Relaxed structures from a DFT study of these cases:
- tetrakis(dimethylamido)hafnium adsorbed on a full inhibitor layer of pyridine (bound by pyridine → C5H4N* + ½ H2; 4.6 per nm²) on bare Mo(110)
- the reaction Hf(NMe2)4 → C8H23HfN4* + H* (by C-H scission; Hf(NMe2)4 = tetrakis(dimethylamido)hafnium) at a full inhibitor layer of pyridine (bound by pyridine → C5H4N* + ½ H2; 4.6 per nm²) on bare Mo(110)
- the reaction [C5H4N]* + Hf(NMe2)4 → NMe2* + [C5H4N]Hf(NMe2)3* (Hf(NMe2)4 = tetrakis(dimethylamido)hafnium) at a full inhibitor layer of pyridine (bound by pyridine → C5H4N* + ½ H2; 4.6 per nm²) on bare Mo(110)
- the reaction Hf(NMe2)4 → Hf(NMe2)3* + NMe2* (Hf(NMe2)4 = tetrakis(dimethylamido)hafnium) at a full inhibitor layer of pyridine (bound by pyridine → C5H4N* + ½ H2; 4.6 per nm²) on bare Mo(110)
- tetrakis(dimethylamido)hafnium adsorbed on a full inhibitor layer of pyridine (bound by pyridine → C5H4N* + ½ H2; 4.6 per nm²), less one molecule per cell, on bare Mo(110)
- the reaction Hf(NMe2)4 → C8H23HfN4* + H* (by C-H scission; Hf(NMe2)4 = tetrakis(dimethylamido)hafnium) at a full inhibitor layer of pyridine (bound by pyridine → C5H4N* + ½ H2; 4.6 per nm²), less one molecule per cell, on bare Mo(110)
- the reaction [C5H4N]* + Hf(NMe2)4 → NMe2* + [C5H4N]Hf(NMe2)3* (Hf(NMe2)4 = tetrakis(dimethylamido)hafnium) at a full inhibitor layer of pyridine (bound by pyridine → C5H4N* + ½ H2; 4.6 per nm²), less one molecule per cell, on bare Mo(110)
- the reaction Hf(NMe2)4 → Hf(NMe2)3* + NMe2* (Hf(NMe2)4 = tetrakis(dimethylamido)hafnium) at a full inhibitor layer of pyridine (bound by pyridine → C5H4N* + ½ H2; 4.6 per nm²), less one molecule per cell, on bare Mo(110)

They can include metastable forms and reference structures, such as a clean host or a free molecule. Learned potentials proposed many of the starting structures, and made any amorphous part.

A slab (C43H52HfMo88N11, net moment 1 μB), relaxed in r2SCAN+rVV10 with the first 44 atoms held:
195
Lattice="12.9631 0 0 -6.1003 11.8623 0 0 0 32.5" pbc="T T F"
Mo 6.482 0 6
Mo 9.15 0.539 6
Mo 11.819 1.078 6
Mo 1.525 1.618 6
Mo 4.194 2.157 6
Mo 6.863 2.696 6
Mo 9.532 3.235 6
Mo -0.762 3.774 6
Mo 1.906 4.314 6
Mo 4.575 4.853 6
Mo 7.244 5.392 6
Mo -3.05 5.931 6
Mo -0.381 6.47 6
Mo 2.288 7.01 6
Mo 4.957 7.549 6
Mo 7.625 8.088 6
Mo -2.669 8.627 6
Mo 0 9.166 6
Mo 2.669 9.706 6
Mo 5.338 10.245 6
Mo -4.957 10.784 6
Mo -2.288 11.323 6
Mo 0 0 8.223
Mo 2.669 0.539 8.223
Mo 5.338 1.078 8.223
Mo 8.007 1.618 8.223
Mo 10.676 2.157 8.223
Mo 0.381 2.696 8.223
Mo 3.05 3.235 8.223
Mo 5.719 3.774 8.223
Mo 8.388 4.314 8.223
Mo -1.906 4.853 8.223
Mo 0.763 5.392 8.223
Mo 3.431 5.931 8.223
Mo 6.1 6.47 8.223
Mo 8.769 7.01 8.223
Mo -1.525 7.549 8.223
Mo 1.144 8.088 8.223
Mo 3.813 8.627 8.223
Mo 6.482 9.166 8.223
Mo -3.813 9.706 8.223
Mo -1.144 10.245 8.223
Mo 1.525 10.784 8.223
Mo 4.194 11.323 8.223
Mo 6.453 0.01 10.417
Mo -0.769 3.778 10.398
Mo 2.284 7.016 10.45
Mo 4.968 7.534 10.44
Mo 7.626 8.111 10.444
Mo 5.309 10.26 10.439
Mo -2.285 11.286 10.435
Mo 9.138 0.536 10.479
Mo 11.826 1.081 10.491
Mo 1.554 1.609 10.46
Mo 4.173 2.165 10.473
Mo 6.874 2.697 10.458
Mo 9.545 3.25 10.472
Mo 1.882 4.296 10.496
Mo 4.558 4.84 10.461
Mo 7.241 5.39 10.473
Mo 9.889 5.956 10.452
Mo -0.382 6.473 10.474
Mo -2.656 8.627 10.455
Mo 0.02 9.18 10.48
Mo 2.676 9.688 10.453
Mo -4.974 10.769 10.476
Mo 5.357 1.052 12.544
Mo 2.617 0.502 12.586
Mo 10.677 2.142 12.638
Mo -1.828 4.83 12.625
Mo 0.793 5.393 12.641
Mo 3.402 5.868 12.606
Mo 6.065 6.493 12.582
Mo 8.779 6.998 12.583
Mo -1.505 7.564 12.615
Mo 3.803 8.684 12.607
Mo -1.159 10.212 12.634
Mo 4.201 11.331 12.614
Mo 6.854 11.822 12.632
Mo 8.009 1.613 12.656
Mo 0.331 2.666 12.696
Mo 5.716 3.781 12.678
Mo 8.385 4.318 12.661
Mo 1.153 8.011 12.659
Mo 6.45 9.127 12.653
Mo -3.747 9.757 12.719
Mo 1.526 10.846 12.666
Mo 3.169 3.19 12.792
H 7.308 3.246 13.769
C 1.183 1.424 14.249
N 5.061 5.452 14.241
C -2.625 6.219 14.179
C 2.817 10.08 14.245
C 6.796 0.58 14.278
C -1.328 3.326 14.256
N -0.197 4.211 14.286
N 9.108 5.523 14.344
N -0.008 11.191 14.268
N 2.559 1.775 14.362
C 4.046 4.458 14.392
N 2.363 8.73 14.35
C 7.212 9.374 14.644
N -4.392 9.499 14.768
H 6.329 6.864 15.121
H -1.03 7.23 15.233
C 5.539 6.148 15.336
C -2.018 6.784 15.34
H -0.722 9.566 15.344
H 12.457 0.654 15.368
C 0.563 0.833 15.396
H 4.34 1.569 15.428
C 3.275 10.714 15.443
H 3.577 11.756 15.379
C 3.28 1.339 15.455
H 10.184 2.328 15.496
C 11.078 2.947 15.519
C 0.31 4.593 15.514
H 1.167 5.252 15.46
C -0.318 10.567 15.46
C 7.001 1.163 15.571
H 7.496 2.127 15.61
C 8.571 5.425 15.602
H 2.126 7.052 15.553
C 2.443 8.088 15.564
C 3.556 4.312 15.733
H 7.68 4.814 15.67
H 5.381 9.152 15.739
C 6.454 9.244 15.82
H 2.762 3.599 15.901
C -3.798 9.503 15.968
H -2.726 9.642 15.969
C 1.283 0.542 16.524
C 2.682 0.753 16.53
C 5.056 5.981 16.593
C -2.62 6.721 16.568
C 3.277 10.065 16.648
C 6.589 0.56 16.73
C -1.345 3.333 16.708
C -0.205 4.177 16.699
C 9.128 6.014 16.701
C 2.854 8.712 16.704
C -0.118 11.145 16.672
C 4.019 5.041 16.795
C 7.068 9.203 17.061
C -4.512 9.341 17.143
H 0.791 0.122 17.391
H 3.292 0.454 17.373
H 5.465 6.573 17.404
H -2.145 7.165 17.436
H 3.601 10.577 17.547
H 11.178 3.012 17.645
H 0.258 4.513 17.619
H 2.857 8.157 17.633
H -0.396 10.609 17.571
H 6.736 1.045 17.687
H 8.643 5.902 17.661
H 6.659 4.006 17.82
H 3.607 4.891 17.787
H 6.467 9.089 17.959
H -3.99 9.334 18.092
H 7.943 2.709 18.165
H 4.77 2.389 18.319
C 7.42 3.604 18.493
H 3.069 2.753 18.613
C 4.025 2.519 19.105
H 10.046 4.482 19.162
H 4.524 7.979 19.245
N 7.97 4.424 19.437
H 3.888 1.549 19.613
H 3.601 6.563 19.778
C 9.308 4.122 19.891
H 6.936 8.155 19.917
H 9.463 3.04 20.013
N 4.422 3.553 20.028
C 4.381 7.268 20.073
Hf 6.122 4.613 20.426
N 5.603 6.566 20.384
H 2.452 4.137 20.554
C 6.681 7.472 20.74
H 9.498 4.607 20.848
H 4.013 7.847 20.934
C 3.389 3.793 21.021
H 7.591 6.914 20.99
H 6.983 2.297 21.644
H 3.153 2.888 21.601
H 6.422 8.086 21.615
H 3.699 4.566 21.734
N 6.609 4.242 22.36
C 6.972 2.859 22.589
H 7.977 2.764 23.028
H 6.265 2.347 23.258
H 6.255 6.04 23.36
C 6.543 5.01 23.577
H 7.511 5.031 24.099
H 5.806 4.596 24.284

A slab (C35H28Mo88N7), relaxed in r2SCAN+rVV10 with the first 44 atoms held:
158
Lattice="12.9631 0 0 -6.1003 11.8623 0 0 0 25" pbc="T T F"
Mo 6.482 0 6
Mo 9.15 0.539 6
Mo 11.819 1.078 6
Mo 1.525 1.618 6
Mo 4.194 2.157 6
Mo 6.863 2.696 6
Mo 9.532 3.235 6
Mo -0.762 3.774 6
Mo 1.906 4.314 6
Mo 4.575 4.853 6
Mo 7.244 5.392 6
Mo -3.05 5.931 6
Mo -0.381 6.47 6
Mo 2.288 7.01 6
Mo 4.957 7.549 6
Mo 7.625 8.088 6
Mo -2.669 8.627 6
Mo 0 9.166 6
Mo 2.669 9.706 6
Mo 5.338 10.245 6
Mo -4.957 10.784 6
Mo -2.288 11.323 6
Mo 0 0 8.223
Mo 2.669 0.539 8.223
Mo 5.338 1.078 8.223
Mo 8.007 1.618 8.223
Mo 10.676 2.157 8.223
Mo 0.381 2.696 8.223
Mo 3.05 3.235 8.223
Mo 5.719 3.774 8.223
Mo 8.388 4.314 8.223
Mo -1.906 4.853 8.223
Mo 0.763 5.392 8.223
Mo 3.431 5.931 8.223
Mo 6.1 6.47 8.223
Mo 8.769 7.01 8.223
Mo -1.525 7.549 8.223
Mo 1.144 8.088 8.223
Mo 3.813 8.627 8.223
Mo 6.482 9.166 8.223
Mo -3.813 9.706 8.223
Mo -1.144 10.245 8.223
Mo 1.525 10.784 8.223
Mo 4.194 11.323 8.223
Mo 6.448 0.007 10.423
Mo 11.813 1.122 10.446
Mo 6.875 2.686 10.45
Mo -0.782 3.789 10.418
Mo 9.888 5.96 10.435
Mo 2.281 7.015 10.446
Mo 4.967 7.529 10.43
Mo 7.6 8.108 10.431
Mo -2.639 8.613 10.433
Mo 2.681 9.69 10.446
Mo 9.15 0.536 10.475
Mo 1.538 1.611 10.503
Mo 4.15 2.15 10.481
Mo 9.533 3.259 10.468
Mo 1.871 4.297 10.504
Mo 4.564 4.83 10.457
Mo 7.241 5.387 10.462
Mo -0.38 6.473 10.487
Mo 0.023 9.178 10.489
Mo 5.345 10.264 10.475
Mo -4.947 10.797 10.454
Mo -2.288 11.295 10.458
Mo 5.357 1.067 12.567
Mo 8.031 1.637 12.615
Mo 10.72 2.144 12.626
Mo 5.746 3.782 12.641
Mo 8.384 4.3 12.614
Mo -1.882 4.859 12.643
Mo 0.781 5.395 12.644
Mo 3.401 5.881 12.598
Mo 6.069 6.485 12.579
Mo 8.766 7.007 12.581
Mo -1.534 7.565 12.625
Mo 3.794 8.664 12.572
Mo 6.474 9.107 12.615
Mo -3.815 9.684 12.558
Mo 4.236 11.329 12.642
Mo 1.163 7.999 12.686
Mo -1.088 10.213 12.65
Mo 1.545 10.831 12.653
Mo 6.807 11.803 12.665
Mo 2.669 0.473 12.778
Mo 0.402 2.625 12.757
Mo 3.194 3.21 12.779
C 6.779 0.567 14.221
C -2.661 6.423 14.237
C 2.866 10.085 14.21
C 7.54 10.484 14.201
C -1.304 3.325 14.251
N -0.262 4.306 14.285
N 5.167 5.422 14.263
N 9.206 5.508 14.282
N 0.07 11.131 14.318
C 4.038 4.551 14.359
N 2.426 8.734 14.36
N -4.042 10.822 14.361
C 1.315 1.718 14.459
N 2.701 1.9 14.475
H 5.88 9.447 15.148
H 6.537 6.679 15.214
C 6.948 9.649 15.205
H 3.761 11.764 15.245
C 3.494 10.712 15.332
C 7.15 1.203 15.448
H 7.549 2.211 15.38
H 7.813 4.492 15.44
C 5.678 6.037 15.39
H 4.524 1.787 15.474
H 10.229 2.281 15.479
C 11.063 2.978 15.505
C 0.156 4.791 15.508
C 8.644 5.188 15.494
H 0.949 5.527 15.453
C -2.207 6.932 15.489
H -1.357 7.607 15.47
C 2.672 8.091 15.549
H -0.399 9.52 15.543
C -3.364 10.374 15.461
H -2.343 10.718 15.541
C 3.457 1.636 15.592
H 2.339 7.061 15.589
C -0.011 10.532 15.56
H -0.332 1.041 15.688
C 0.729 1.244 15.676
C 3.46 4.466 15.667
H 2.553 3.892 15.777
C 7.666 9.226 16.303
C -3.95 9.612 16.438
C 3.708 10.041 16.507
C 5.142 5.88 16.629
C 3.28 8.696 16.613
C 6.989 0.602 16.666
C -1.462 3.48 16.694
C -0.388 4.404 16.69
C 9.086 5.696 16.679
C -2.789 6.594 16.679
C 0.356 11.15 16.714
C 1.479 1.061 16.805
C 2.883 1.253 16.766
C 3.983 5.085 16.769
H 7.184 8.631 17.071
H -3.365 9.329 17.303
H 4.184 10.536 17.345
H 5.592 6.393 17.47
H 3.421 8.132 17.525
H 3.506 1.068 17.631
H 7.261 1.12 17.578
H 11.033 3.184 17.625
H -0.004 4.828 17.61
H 8.593 5.399 17.597
H -2.415 7.005 17.609
H 1.003 0.733 17.722
H 3.5 4.974 17.734
H 0.252 10.62 17.652

A slab (C43H52HfMo88N11), relaxed in r2SCAN+rVV10 with the first 44 atoms held:
195
Lattice="12.9631 0 0 -6.1003 11.8623 0 0 0 32.5" pbc="T T F"
Mo 6.482 0 6
Mo 9.15 0.539 6
Mo 11.819 1.078 6
Mo 1.525 1.618 6
Mo 4.194 2.157 6
Mo 6.863 2.696 6
Mo 9.532 3.235 6
Mo -0.762 3.774 6
Mo 1.906 4.314 6
Mo 4.575 4.853 6
Mo 7.244 5.392 6
Mo -3.05 5.931 6
Mo -0.381 6.47 6
Mo 2.288 7.01 6
Mo 4.957 7.549 6
Mo 7.625 8.088 6
Mo -2.669 8.627 6
Mo 0 9.166 6
Mo 2.669 9.706 6
Mo 5.338 10.245 6
Mo -4.957 10.784 6
Mo -2.288 11.323 6
Mo 0 0 8.223
Mo 2.669 0.539 8.223
Mo 5.338 1.078 8.223
Mo 8.007 1.618 8.223
Mo 10.676 2.157 8.223
Mo 0.381 2.696 8.223
Mo 3.05 3.235 8.223
Mo 5.719 3.774 8.223
Mo 8.388 4.314 8.223
Mo -1.906 4.853 8.223
Mo 0.763 5.392 8.223
Mo 3.431 5.931 8.223
Mo 6.1 6.47 8.223
Mo 8.769 7.01 8.223
Mo -1.525 7.549 8.223
Mo 1.144 8.088 8.223
Mo 3.813 8.627 8.223
Mo 6.482 9.166 8.223
Mo -3.813 9.706 8.223
Mo -1.144 10.245 8.223
Mo 1.525 10.784 8.223
Mo 4.194 11.323 8.223
Mo 6.456 0.006 10.423
Mo 11.811 1.111 10.435
Mo 6.888 2.692 10.434
Mo -0.769 3.783 10.413
Mo 9.888 5.958 10.439
Mo 2.261 7.028 10.394
Mo -2.655 8.624 10.434
Mo 2.684 9.693 10.448
Mo 9.15 0.541 10.464
Mo 1.538 1.614 10.505
Mo 4.162 2.149 10.461
Mo 9.547 3.255 10.471
Mo 1.875 4.3 10.49
Mo 4.583 4.846 10.454
Mo 7.245 5.371 10.465
Mo -0.391 6.468 10.473
Mo 4.974 7.544 10.474
Mo 7.572 8.08 10.477
Mo 0.015 9.187 10.47
Mo 5.336 10.263 10.475
Mo -4.957 10.785 10.465
Mo -2.287 11.308 10.455
Mo 3.376 5.913 12.546
Mo 5.375 1.082 12.56
Mo 8.048 1.64 12.601
Mo 10.733 2.115 12.618
Mo 5.737 3.774 12.618
Mo 8.436 4.303 12.609
Mo 0.772 5.391 12.63
Mo 8.784 7.014 12.584
Mo -1.513 7.587 12.593
Mo 1.13 8.022 12.637
Mo 3.766 8.646 12.574
Mo -3.837 9.707 12.581
Mo -1.094 10.236 12.625
Mo 1.541 10.855 12.634
Mo 4.23 11.301 12.632
Mo 3.168 3.258 12.734
Mo -1.869 4.821 12.654
Mo 6.795 11.782 12.662
Mo 2.696 0.497 12.752
Mo 0.44 2.607 12.771
Mo 6.087 6.457 12.782
Mo 6.506 9.109 12.753
C 6.831 0.597 14.218
C -2.62 6.562 14.205
C 2.868 10.095 14.229
C -1.218 3.222 14.258
N -0.364 4.371 14.306
C 4.013 4.938 14.326
N 9.584 5.36 14.304
N 0.07 11.185 14.303
N 2.848 1.939 14.435
N 5.457 5 14.386
N 2.227 8.828 14.352
C -5.383 10.746 14.359
N -3.967 10.896 14.371
C 1.47 1.869 14.52
N 6.284 7.762 14.49
H 4.209 7.698 14.832
H 8.363 7.708 14.844
H 4.738 1.762 15.273
C 7.422 7.472 15.343
H -1.705 8.143 15.324
H 3.798 11.691 15.343
H 7.677 2.187 15.383
H 7.106 4.285 15.412
H 2.238 4.652 15.439
C -2.26 7.217 15.415
C 5.141 7.759 15.387
H -2.187 10.666 15.399
C 3.353 10.702 15.427
C 7.199 1.217 15.451
C 3.679 1.696 15.49
H 10.533 1.91 15.458
C 11.217 2.754 15.499
C 6.048 4.464 15.503
C 3.316 4.723 15.5
C -0.071 4.914 15.539
H 0.516 5.821 15.497
H -0.422 9.584 15.533
C -3.256 10.566 15.492
C -0.063 10.605 15.55
H 8.863 3.896 15.579
C 9.298 4.885 15.56
H 1.605 7.306 15.614
C 2.093 8.271 15.6
C 6.966 10.495 15.616
H 7.4 6.428 15.662
H 5.885 10.505 15.656
C 0.968 1.51 15.802
H -0.084 1.325 15.909
H 5.16 6.874 16.042
H 5.142 8.642 16.026
H 7.406 8.083 16.248
C 5.369 4.119 16.642
C -2.671 6.772 16.643
C 6.93 0.663 16.672
C 3.186 1.447 16.736
C -1.396 3.296 16.702
C -0.502 4.392 16.717
C 9.564 5.569 16.709
C 2.549 8.863 16.74
C 3.21 10.113 16.654
C -3.849 10.23 16.671
C 0.237 11.239 16.713
C 3.928 4.455 16.759
C -5.259 10.279 16.754
C 1.787 1.375 16.89
H 5.833 3.389 17.302
H 3.332 3.773 17.371
H -2.439 7.331 17.543
H -3.232 10.015 17.535
H 3.558 10.617 17.549
H 7.194 1.178 17.589
H 3.867 1.28 17.562
H 11.177 2.889 17.628
H -0.214 4.873 17.643
H 9.25 5.151 17.654
H 2.409 8.362 17.688
H 7.211 10.137 17.709
H 0.078 10.722 17.651
H 1.358 1.141 17.859
H 7.599 3.52 18.231
H 6.393 7.747 18.184
H 5.316 9.14 18.282
Hf 4.814 5.408 18.655
H 2.032 5.383 18.816
C 5.659 8.249 18.826
N 4.562 7.367 19.154
H 1.66 3.727 19.305
C 7.612 3.86 19.268
H 8.619 4.254 19.474
N 6.598 4.859 19.511
C 2.16 4.654 19.628
H 6.193 8.591 19.73
H 3.231 8.922 19.69
H 7.488 2.979 19.919
N 3.566 4.442 19.911
C 3.649 7.983 20.086
H 2.818 7.315 20.318
H 1.62 5.042 20.505
H 3.323 2.52 20.749
C 6.823 5.473 20.813
H 7.789 6 20.847
C 3.777 3.496 20.98
H 6.037 6.197 21.047
H 4.149 8.238 21.035
H 4.844 3.344 21.141
H 6.834 4.724 21.62
H 3.332 3.843 21.924

A slab (C43H52HfMo88N11), relaxed in r2SCAN+rVV10 with the first 44 atoms held:
195
Lattice="12.9631 0 0 -6.1003 11.8623 0 0 0 32.5" pbc="T T F"
Mo 6.482 0 6
Mo 9.15 0.539 6
Mo 11.819 1.078 6
Mo 1.525 1.618 6
Mo 4.194 2.157 6
Mo 6.863 2.696 6
Mo 9.532 3.235 6
Mo -0.762 3.774 6
Mo 1.906 4.314 6
Mo 4.575 4.853 6
Mo 7.244 5.392 6
Mo -3.05 5.931 6
Mo -0.381 6.47 6
Mo 2.288 7.01 6
Mo 4.957 7.549 6
Mo 7.625 8.088 6
Mo -2.669 8.627 6
Mo 0 9.166 6
Mo 2.669 9.706 6
Mo 5.338 10.245 6
Mo -4.957 10.784 6
Mo -2.288 11.323 6
Mo 0 0 8.223
Mo 2.669 0.539 8.223
Mo 5.338 1.078 8.223
Mo 8.007 1.618 8.223
Mo 10.676 2.157 8.223
Mo 0.381 2.696 8.223
Mo 3.05 3.235 8.223
Mo 5.719 3.774 8.223
Mo 8.388 4.314 8.223
Mo -1.906 4.853 8.223
Mo 0.763 5.392 8.223
Mo 3.431 5.931 8.223
Mo 6.1 6.47 8.223
Mo 8.769 7.01 8.223
Mo -1.525 7.549 8.223
Mo 1.144 8.088 8.223
Mo 3.813 8.627 8.223
Mo 6.482 9.166 8.223
Mo -3.813 9.706 8.223
Mo -1.144 10.245 8.223
Mo 1.525 10.784 8.223
Mo 4.194 11.323 8.223
Mo 6.458 0.008 10.41
Mo 4.176 2.166 10.441
Mo 6.889 2.696 10.422
Mo -0.773 3.781 10.411
Mo 9.887 5.955 10.45
Mo 2.264 7.024 10.414
Mo -2.654 8.624 10.422
Mo 2.68 9.69 10.45
Mo -2.289 11.302 10.435
Mo 9.146 0.535 10.463
Mo 11.827 1.095 10.467
Mo 1.541 1.618 10.468
Mo 9.552 3.248 10.471
Mo 1.871 4.308 10.484
Mo 4.582 4.852 10.46
Mo 7.243 5.376 10.467
Mo -0.393 6.466 10.477
Mo 4.979 7.552 10.48
Mo 7.596 8.092 10.501
Mo 0.012 9.185 10.47
Mo 5.336 10.264 10.485
Mo -4.966 10.772 10.485
Mo 5.384 1.099 12.521
Mo 2.673 0.568 12.59
Mo 8.038 1.642 12.601
Mo 10.706 2.097 12.614
Mo 5.752 3.789 12.631
Mo 8.42 4.307 12.615
Mo 0.758 5.384 12.635
Mo 3.371 5.921 12.563
Mo 8.779 7.018 12.573
Mo -1.522 7.571 12.605
Mo 1.109 8.028 12.639
Mo 3.751 8.657 12.605
Mo -1.152 10.244 12.62
Mo 1.517 10.862 12.628
Mo 4.198 11.302 12.618
Mo 3.148 3.265 12.689
Mo -1.865 4.808 12.66
Mo -3.757 9.782 12.661
Mo 6.871 11.774 12.717
Mo 0.42 2.618 12.759
Mo 6.058 6.453 12.788
Mo 6.465 9.148 12.773
C 6.839 0.629 14.212
C -1.242 3.186 14.243
C -2.606 6.519 14.217
C 2.793 10.116 14.229
N 2.854 1.845 14.34
N -0.364 4.316 14.319
C 3.985 4.822 14.321
N 9.557 5.343 14.3
N -0.011 11.269 14.261
C 1.467 1.754 14.445
N 5.412 4.957 14.394
N 2.198 8.824 14.359
N 6.266 7.761 14.47
C 7.228 10.518 14.556
N -4.38 10.221 14.651
H 4.194 7.71 14.822
H 8.356 7.666 14.786
H 4.751 1.786 15.19
C 7.417 7.538 15.329
H 3.567 11.786 15.337
C 3.695 1.685 15.408
H 10.469 1.865 15.389
H 7.672 2.187 15.43
H 2.19 4.483 15.362
C -2.228 7.131 15.447
C 5.127 7.798 15.377
H -1.586 8.002 15.383
H -0.745 9.736 15.446
C 3.199 10.769 15.429
C 7.139 1.244 15.467
C 11.173 2.69 15.465
H 8.795 3.869 15.533
C 3.247 4.68 15.47
C 9.251 4.85 15.543
C -0.304 10.724 15.494
H 7.04 4.455 15.603
C 5.974 4.602 15.624
C -0.063 4.808 15.575
H 0.555 5.696 15.567
H 1.575 7.312 15.623
C 2.048 8.286 15.612
H 5.463 10.881 15.7
C 0.986 1.483 15.753
H 7.37 6.544 15.773
H -2.709 9.95 15.832
C 6.518 10.663 15.76
H -0.068 1.342 15.888
C -3.77 10.144 15.852
H 5.121 8.718 15.97
H 5.162 6.951 16.072
H 7.439 8.259 16.147
C 6.742 0.723 16.666
C 3.215 1.496 16.666
C -1.436 3.185 16.685
C -0.511 4.254 16.732
C 9.514 5.51 16.706
C -2.684 6.693 16.663
C 3.06 10.195 16.661
C -0.041 11.343 16.674
C 1.816 1.423 16.838
C 5.274 4.41 16.76
C 3.81 4.641 16.811
C 2.454 8.917 16.752
C -4.454 10.302 17.038
C 7.137 10.561 16.996
H 3.29 3.853 17.392
H 3.906 1.411 17.495
H 0.523 6.869 17.545
H 6.955 1.244 17.593
H 11.12 2.764 17.598
H 5.8 4.048 17.639
H 9.184 5.08 17.645
H -2.437 7.229 17.573
H 3.351 10.731 17.558
H -0.321 10.856 17.6
H -0.199 4.679 17.676
H 2.267 8.466 17.719
H 1.396 1.272 17.828
H 6.571 10.712 17.909
H -3.914 10.233 17.975
H 6.661 8.132 18.14
H 6.505 6.375 18.181
Hf 3.538 5.976 18.637
C 0.47 6.998 18.627
C 6.303 7.29 18.745
H 0.236 8.058 18.818
H -0.389 6.413 18.988
N 4.889 7.417 19.04
H 4.881 9.525 19.124
N 1.695 6.596 19.281
H 2.266 3.535 19.503
H 6.902 7.266 19.669
C 4.604 8.655 19.736
H 3.632 2.479 19.889
N 4.045 4.557 19.99
H 3.539 8.736 19.968
C 3.145 3.433 20.149
H 5.774 3.555 20.679
H 5.839 5.327 20.739
C 1.553 6.719 20.724
H 5.164 8.725 20.68
C 5.184 4.466 20.871
H 1.322 7.755 21.017
H 0.74 6.083 21.105
H 2.781 3.347 21.184
H 2.474 6.424 21.235
H 4.878 4.431 21.928

A slab (C35H28Mo88N7), relaxed in r2SCAN+rVV10 with the first 44 atoms held:
158
Lattice="12.9631 0 0 -6.1003 11.8623 0 0 0 25" pbc="T T F"
Mo 6.482 0 6
Mo 9.15 0.539 6
Mo 11.819 1.078 6
Mo 1.525 1.618 6
Mo 4.194 2.157 6
Mo 6.863 2.696 6
Mo 9.532 3.235 6
Mo -0.762 3.774 6
Mo 1.906 4.314 6
Mo 4.575 4.853 6
Mo 7.244 5.392 6
Mo -3.05 5.931 6
Mo -0.381 6.47 6
Mo 2.288 7.01 6
Mo 4.957 7.549 6
Mo 7.625 8.088 6
Mo -2.669 8.627 6
Mo 0 9.166 6
Mo 2.669 9.706 6
Mo 5.338 10.245 6
Mo -4.957 10.784 6
Mo -2.288 11.323 6
Mo 0 0 8.223
Mo 2.669 0.539 8.223
Mo 5.338 1.078 8.223
Mo 8.007 1.618 8.223
Mo 10.676 2.157 8.223
Mo 0.381 2.696 8.223
Mo 3.05 3.235 8.223
Mo 5.719 3.774 8.223
Mo 8.388 4.314 8.223
Mo -1.906 4.853 8.223
Mo 0.763 5.392 8.223
Mo 3.431 5.931 8.223
Mo 6.1 6.47 8.223
Mo 8.769 7.01 8.223
Mo -1.525 7.549 8.223
Mo 1.144 8.088 8.223
Mo 3.813 8.627 8.223
Mo 6.482 9.166 8.223
Mo -3.813 9.706 8.223
Mo -1.144 10.245 8.223
Mo 1.525 10.784 8.223
Mo 4.194 11.323 8.223
Mo 6.453 0.009 10.416
Mo 6.875 2.696 10.445
Mo -0.774 3.785 10.408
Mo 4.972 7.537 10.439
Mo 7.624 8.112 10.448
Mo 5.309 10.259 10.438
Mo -2.283 11.288 10.433
Mo 9.14 0.537 10.478
Mo 11.829 1.084 10.491
Mo 1.55 1.612 10.454
Mo 4.171 2.165 10.464
Mo 9.543 3.248 10.47
Mo 1.879 4.299 10.495
Mo 4.562 4.839 10.464
Mo 7.242 5.388 10.468
Mo 9.89 5.96 10.459
Mo -0.382 6.478 10.481
Mo 2.282 7.017 10.455
Mo -2.655 8.631 10.46
Mo 0.018 9.178 10.483
Mo 2.676 9.686 10.45
Mo -4.974 10.77 10.475
Mo 5.372 1.074 12.539
Mo 2.627 0.507 12.581
Mo 8.023 1.634 12.626
Mo 10.677 2.142 12.643
Mo 5.74 3.792 12.641
Mo 8.372 4.303 12.633
Mo -1.835 4.83 12.631
Mo 0.786 5.389 12.648
Mo 3.401 5.874 12.611
Mo 6.06 6.487 12.587
Mo 8.766 7.012 12.582
Mo -1.513 7.551 12.626
Mo 3.805 8.678 12.611
Mo -1.145 10.227 12.643
Mo 4.212 11.326 12.616
Mo 6.857 11.82 12.627
Mo 0.342 2.662 12.698
Mo 1.151 8.011 12.676
Mo 6.453 9.127 12.662
Mo -3.738 9.763 12.714
Mo 1.532 10.831 12.658
Mo 3.168 3.198 12.775
C 6.824 0.612 14.232
C 1.198 1.42 14.248
C -2.634 6.294 14.204
C 2.812 10.077 14.241
C -1.301 3.313 14.261
N -0.19 4.22 14.297
N 5.112 5.407 14.253
N 9.145 5.504 14.301
N 0.001 11.239 14.275
N 2.573 1.774 14.358
C 4.053 4.457 14.376
N 2.386 8.719 14.362
C 7.236 9.332 14.654
N -4.369 9.472 14.761
H 6.409 6.765 15.171
H 12.485 0.608 15.358
C 0.588 0.807 15.389
H 4.352 1.604 15.433
C 5.598 6.068 15.365
C -2.072 6.767 15.427
H -1.133 7.314 15.37
H -0.697 9.671 15.442
C 3.297 10.722 15.424
H 3.574 11.77 15.351
C 7.085 1.244 15.489
C 3.296 1.359 15.458
H 7.585 2.208 15.46
H 10.239 2.271 15.498
C 11.116 2.913 15.522
C 0.307 4.609 15.525
H 7.723 4.622 15.528
H 1.145 5.293 15.473
C 8.604 5.254 15.538
C -0.271 10.666 15.503
H 2.228 7.036 15.572
C 2.521 8.079 15.573
C 3.548 4.297 15.708
H 5.424 9.069 15.772
C 6.497 9.176 15.84
H 2.724 3.617 15.852
H -2.685 9.608 15.937
C -3.757 9.463 15.951
C 1.31 0.524 16.518
C 2.703 0.772 16.537
C 5.102 5.886 16.615
C -2.652 6.521 16.641
C 3.351 10.075 16.628
C 6.717 0.691 16.684
C -1.318 3.308 16.714
C -0.2 4.179 16.708
C 9.137 5.737 16.696
C 2.959 8.712 16.698
C -0.008 11.28 16.686
C 4.036 4.975 16.791
C 7.129 9.126 17.072
C -4.45 9.278 17.134
H 0.822 0.087 17.379
H 3.313 0.5 17.389
H 5.523 6.453 17.436
H 3.694 10.594 17.515
H 6.914 1.209 17.616
H 11.209 2.979 17.65
H 0.25 4.525 17.63
H 8.66 5.497 17.638
H -2.201 6.899 17.551
H 3.011 8.159 17.628
H -0.258 10.776 17.611
H 3.603 4.814 17.773
H 6.547 8.99 17.979
H -3.913 9.262 18.074
